Relaxed structures from a DFT study of H2O adsorbed on Si(111), with one CH3 on each top Si atom

They can include metastable forms and reference structures, such as a clean host or a free molecule. Learned potentials proposed many of the starting structures, and made any amorphous part.

A slab (C9H38OSi54), relaxed in r2SCAN+rVV10 with the first 27 atoms held:
102
Lattice="11.531 0 0 -5.7655 9.9862 0 0 0 28" pbc="T T F"
H 1.919 1.111 5
H 5.762 1.111 5
H 9.606 1.111 5
H -0.003 4.44 5
H 3.841 4.44 5
H 7.684 4.44 5
H -1.925 7.769 5
H 1.919 7.769 5
H 5.762 7.769 5
Si 1.922 1.11 6.495
Si 5.766 1.11 6.495
Si 9.609 1.11 6.495
Si 0 4.438 6.495
Si 3.844 4.438 6.495
Si 7.687 4.438 6.495
Si -1.922 7.767 6.495
Si 1.922 7.767 6.495
Si 5.766 7.767 6.495
Si 0 0 7.28
Si 3.844 0 7.28
Si 7.687 0 7.28
Si -1.922 3.329 7.28
Si 1.922 3.329 7.28
Si 5.766 3.329 7.28
Si -3.844 6.657 7.28
Si 0 6.657 7.28
Si 3.844 6.657 7.28
Si 0 0 9.629
Si 3.843 -0.001 9.629
Si 7.687 0 9.629
Si -1.922 3.329 9.629
Si 1.921 3.329 9.629
Si 5.766 3.329 9.629
Si -3.843 6.658 9.628
Si -0.001 6.659 9.628
Si 3.845 6.658 9.629
Si 0 2.219 10.414
Si 3.844 2.219 10.412
Si 7.688 2.219 10.415
Si -1.921 5.548 10.414
Si 1.921 5.549 10.411
Si 5.767 5.548 10.414
Si -3.844 8.876 10.416
Si 0 8.878 10.415
Si 3.844 8.876 10.415
Si -0.001 2.218 12.764
Si 3.843 2.213 12.762
Si 7.688 2.22 12.765
Si -1.924 5.547 12.764
Si 1.917 5.55 12.76
Si 5.769 5.546 12.763
Si -3.846 8.873 12.766
Si -0.002 8.877 12.766
Si 3.846 8.875 12.765
Si 3.841 4.437 13.536
Si 1.921 1.106 13.554
Si 5.768 1.11 13.557
Si 9.61 1.107 13.556
Si -0.001 4.437 13.553
Si 7.689 4.436 13.561
Si -1.922 7.765 13.557
Si 1.922 7.768 13.554
Si 5.765 7.763 13.562
C 3.85 4.455 15.445
C 1.926 1.11 15.46
C 5.766 1.118 15.463
C 9.616 1.108 15.462
C 0.009 4.441 15.46
C 7.707 4.439 15.463
C -1.92 7.767 15.462
C 1.921 7.772 15.461
C 5.764 7.764 15.468
H 10.22 0.286 15.85
H 2.333 2.046 15.847
H 0.616 3.621 15.847
H 8.324 3.625 15.847
H 4.483 3.65 15.828
H 2.843 4.326 15.845
H 0.42 5.376 15.845
H 4.246 5.41 15.797
H 2.324 8.709 15.848
H 2.533 0.292 15.851
H 6.372 0.3 15.857
H 0.914 0.996 15.854
H 4.753 1.002 15.854
H 8.604 0.999 15.857
H 10.028 2.041 15.85
H 6.173 2.053 15.853
H -1 4.328 15.857
H 6.707 4.318 15.881
H 8.11 5.375 15.852
H -1.312 6.95 15.853
H 6.345 6.932 15.871
H 2.531 6.957 15.854
H -2.932 7.648 15.855
H 0.909 7.654 15.851
H 4.749 7.678 15.859
H -1.515 8.703 15.851
H 6.192 8.69 15.856
H 4.737 4.756 17.744
O 5.52 4.958 18.265
H 5.207 4.987 19.173

A slab (C9H38OSi54), relaxed in r2SCAN+rVV10 with the first 27 atoms held:
102
Lattice="11.531 0 0 -5.7655 9.9862 0 0 0 28" pbc="T T F"
H 1.919 1.111 5
H 5.762 1.111 5
H 9.606 1.111 5
H -0.003 4.44 5
H 3.841 4.44 5
H 7.684 4.44 5
H -1.925 7.769 5
H 1.919 7.769 5
H 5.762 7.769 5
Si 1.922 1.11 6.495
Si 5.766 1.11 6.495
Si 9.609 1.11 6.495
Si 0 4.438 6.495
Si 3.844 4.438 6.495
Si 7.687 4.438 6.495
Si -1.922 7.767 6.495
Si 1.922 7.767 6.495
Si 5.766 7.767 6.495
Si 0 0 7.28
Si 3.844 0 7.28
Si 7.687 0 7.28
Si -1.922 3.329 7.28
Si 1.922 3.329 7.28
Si 5.766 3.329 7.28
Si -3.844 6.657 7.28
Si 0 6.657 7.28
Si 3.844 6.657 7.28
Si 0 0 9.629
Si 3.842 0.002 9.628
Si 7.688 0.001 9.629
Si -1.922 3.329 9.629
Si 1.921 3.328 9.629
Si 5.766 3.329 9.629
Si -3.845 6.658 9.629
Si -0.001 6.658 9.629
Si 3.844 6.657 9.629
Si -0.001 2.219 10.416
Si 3.844 2.22 10.415
Si 7.688 2.219 10.415
Si -1.922 5.548 10.414
Si 1.922 5.547 10.412
Si 5.766 5.548 10.415
Si -3.843 8.877 10.414
Si -0.001 8.878 10.411
Si 3.845 8.877 10.414
Si -0.002 2.216 12.766
Si 3.842 2.221 12.766
Si 7.689 2.218 12.765
Si -1.923 5.547 12.764
Si 1.921 5.543 12.762
Si 5.766 5.549 12.765
Si -3.846 8.876 12.764
Si -0.005 8.879 12.76
Si 3.847 8.876 12.763
Si 1.919 7.766 13.536
Si 1.922 1.109 13.557
Si 5.765 1.111 13.553
Si 9.609 1.106 13.561
Si -0.001 4.436 13.554
Si 3.845 4.44 13.558
Si 7.687 4.437 13.556
Si -1.924 7.766 13.553
Si 5.767 7.766 13.561
C 1.928 7.778 15.446
C 1.924 1.111 15.463
C 5.764 1.114 15.46
C 9.608 1.106 15.468
C 0.002 4.44 15.46
C 3.842 4.447 15.464
C 7.693 4.437 15.462
C -1.914 7.769 15.46
C 5.784 7.766 15.463
H 4.752 0.995 15.85
H 6.165 2.053 15.848
H 8.298 3.615 15.849
H 0.409 5.376 15.848
H -1.305 6.949 15.847
H 2.555 6.966 15.822
H 6.4 6.951 15.846
H 0.92 7.652 15.844
H -1.505 8.704 15.846
H 2.331 8.727 15.805
H 2.533 0.294 15.853
H 6.375 0.3 15.853
H 10.192 0.275 15.868
H 0.912 0.991 15.855
H 8.593 1.017 15.858
H 2.328 2.048 15.851
H 10.034 2.032 15.857
H 0.61 3.622 15.851
H 4.451 3.631 15.857
H -1.01 4.324 15.853
H 2.829 4.327 15.852
H 6.682 4.326 15.856
H 4.245 5.383 15.856
H 8.104 5.37 15.851
H 4.784 7.644 15.881
H -2.924 7.654 15.857
H 6.187 8.702 15.853
H 2.812 7.97 17.763
O 3.616 8.086 18.278
H 3.317 8.133 19.19

A slab (C9H38OSi54), relaxed in r2SCAN+rVV10 with the first 27 atoms held:
102
Lattice="11.531 0 0 -5.7655 9.9862 0 0 0 28" pbc="T T F"
H 1.919 1.111 5
H 5.762 1.111 5
H 9.606 1.111 5
H -0.003 4.44 5
H 3.841 4.44 5
H 7.684 4.44 5
H -1.925 7.769 5
H 1.919 7.769 5
H 5.762 7.769 5
Si 1.922 1.11 6.495
Si 5.766 1.11 6.495
Si 9.609 1.11 6.495
Si 0 4.438 6.495
Si 3.844 4.438 6.495
Si 7.687 4.438 6.495
Si -1.922 7.767 6.495
Si 1.922 7.767 6.495
Si 5.766 7.767 6.495
Si 0 0 7.28
Si 3.844 0 7.28
Si 7.687 0 7.28
Si -1.922 3.329 7.28
Si 1.922 3.329 7.28
Si 5.766 3.329 7.28
Si -3.844 6.657 7.28
Si 0 6.657 7.28
Si 3.844 6.657 7.28
Si 0 0.001 9.629
Si 3.843 0 9.628
Si 7.687 0.001 9.629
Si -1.923 3.329 9.629
Si 1.921 3.329 9.629
Si 5.766 3.329 9.629
Si -3.843 6.658 9.628
Si -0.001 6.66 9.628
Si 3.844 6.658 9.629
Si 0 2.22 10.414
Si 3.844 2.219 10.412
Si 7.688 2.219 10.416
Si -1.921 5.548 10.414
Si 1.921 5.549 10.411
Si 5.767 5.548 10.413
Si -3.844 8.877 10.415
Si 0 8.878 10.416
Si 3.844 8.877 10.414
Si -0.001 2.219 12.764
Si 3.844 2.216 12.762
Si 7.686 2.22 12.766
Si -1.924 5.549 12.764
Si 5.769 5.548 12.762
Si 1.917 5.552 12.759
Si -3.843 8.877 12.765
Si -0.001 8.881 12.766
Si 3.844 8.878 12.764
Si 3.841 4.44 13.536
Si 1.922 1.11 13.555
Si 5.767 1.113 13.563
Si 9.609 1.11 13.556
Si -0.001 4.439 13.553
Si 7.689 4.438 13.559
Si -1.921 7.767 13.556
Si 1.921 7.769 13.553
Si 5.766 7.766 13.554
C 3.856 4.431 15.445
C 1.924 1.108 15.461
C 5.766 1.11 15.468
C 9.613 1.11 15.462
C 0.012 4.441 15.46
C 7.708 4.438 15.462
C -1.918 7.768 15.462
C 1.928 7.766 15.459
C 5.768 7.76 15.461
H 0.621 3.621 15.845
H 4.464 3.597 15.802
H 8.339 3.633 15.843
H 2.847 4.322 15.846
H 0.421 5.376 15.845
H 4.283 5.363 15.824
H 8.101 5.381 15.847
H 2.537 6.947 15.845
H 6.37 6.936 15.848
H 2.334 8.701 15.849
H 2.528 0.287 15.85
H 6.372 0.288 15.854
H 10.212 0.285 15.851
H 0.911 0.996 15.852
H 4.754 0.99 15.859
H 8.6 1.007 15.856
H 2.335 2.04 15.854
H 6.168 2.04 15.875
H 10.03 2.04 15.851
H -0.997 4.326 15.858
H 6.712 4.295 15.882
H -1.313 6.947 15.851
H 0.917 7.649 15.854
H -2.93 7.654 15.854
H 4.753 7.651 15.85
H -1.509 8.701 15.851
H 6.179 8.692 15.854
H 4.713 4.216 17.824
O 5.406 3.696 18.243
H 5.486 4.059 19.128

A slab (C9H38OSi54), relaxed in r2SCAN+rVV10 with the first 27 atoms held:
102
Lattice="11.531 0 0 -5.7655 9.9862 0 0 0 28" pbc="T T F"
H 1.919 1.111 5
H 5.762 1.111 5
H 9.606 1.111 5
H -0.003 4.44 5
H 3.841 4.44 5
H 7.684 4.44 5
H -1.925 7.769 5
H 1.919 7.769 5
H 5.762 7.769 5
Si 1.922 1.11 6.495
Si 5.766 1.11 6.495
Si 9.609 1.11 6.495
Si 0 4.438 6.495
Si 3.844 4.438 6.495
Si 7.687 4.438 6.495
Si -1.922 7.767 6.495
Si 1.922 7.767 6.495
Si 5.766 7.767 6.495
Si 0 0 7.28
Si 3.844 0 7.28
Si 7.687 0 7.28
Si -1.922 3.329 7.28
Si 1.922 3.329 7.28
Si 5.766 3.329 7.28
Si -3.844 6.657 7.28
Si 0 6.657 7.28
Si 3.844 6.657 7.28
Si -0.001 0 9.629
Si 3.843 0 9.628
Si 7.686 0.001 9.629
Si -1.923 3.329 9.629
Si 1.921 3.329 9.629
Si 5.765 3.328 9.629
Si -3.843 6.658 9.628
Si -0.001 6.659 9.629
Si 3.843 6.658 9.629
Si 0 2.219 10.415
Si 3.843 2.218 10.414
Si 7.687 2.219 10.415
Si -1.921 5.548 10.415
Si 1.921 5.548 10.412
Si 5.767 5.548 10.412
Si -3.844 8.876 10.414
Si 0 8.877 10.415
Si 3.843 8.877 10.414
Si 0 2.217 12.764
Si 3.842 2.216 12.764
Si 7.684 2.217 12.766
Si -1.921 5.548 12.765
Si 1.919 5.549 12.761
Si 5.769 5.549 12.761
Si -3.843 8.878 12.763
Si -0.002 8.88 12.765
Si 3.843 8.877 12.764
Si 3.844 4.439 13.539
Si 1.921 1.108 13.56
Si 5.763 1.111 13.563
Si 9.608 1.109 13.555
Si 0.001 4.436 13.554
Si 7.689 4.436 13.555
Si -1.922 7.767 13.555
Si 1.921 7.768 13.553
Si 5.766 7.767 13.553
C 3.857 4.433 15.448
C 1.917 1.098 15.462
C 5.766 1.111 15.468
C 9.608 1.108 15.461
C 0.011 4.435 15.461
C 7.694 4.439 15.461
C -1.92 7.769 15.462
C 1.923 7.766 15.46
C 5.767 7.765 15.46
H 0.902 0.984 15.847
H 0.62 3.616 15.848
H 4.486 3.618 15.811
H 8.307 3.624 15.85
H 2.845 4.288 15.833
H 0.417 5.371 15.849
H 4.247 5.375 15.838
H 8.098 5.377 15.848
H 2.531 6.946 15.847
H 6.371 6.943 15.848
H 4.753 7.652 15.85
H 2.518 0.274 15.852
H 6.356 0.278 15.855
H 10.212 0.287 15.851
H 4.756 1.024 15.873
H 8.594 0.995 15.851
H 2.328 2.02 15.875
H 6.197 2.034 15.861
H 10.017 2.041 15.852
H -1 4.319 15.857
H 6.685 4.317 15.857
H -1.309 6.953 15.852
H -2.932 7.648 15.853
H 0.911 7.65 15.851
H -1.519 8.707 15.851
H 2.329 8.7 15.851
H 6.176 8.698 15.851
H 3.699 3.524 17.858
O 3.714 2.624 18.199
H 3.61 2.719 19.149
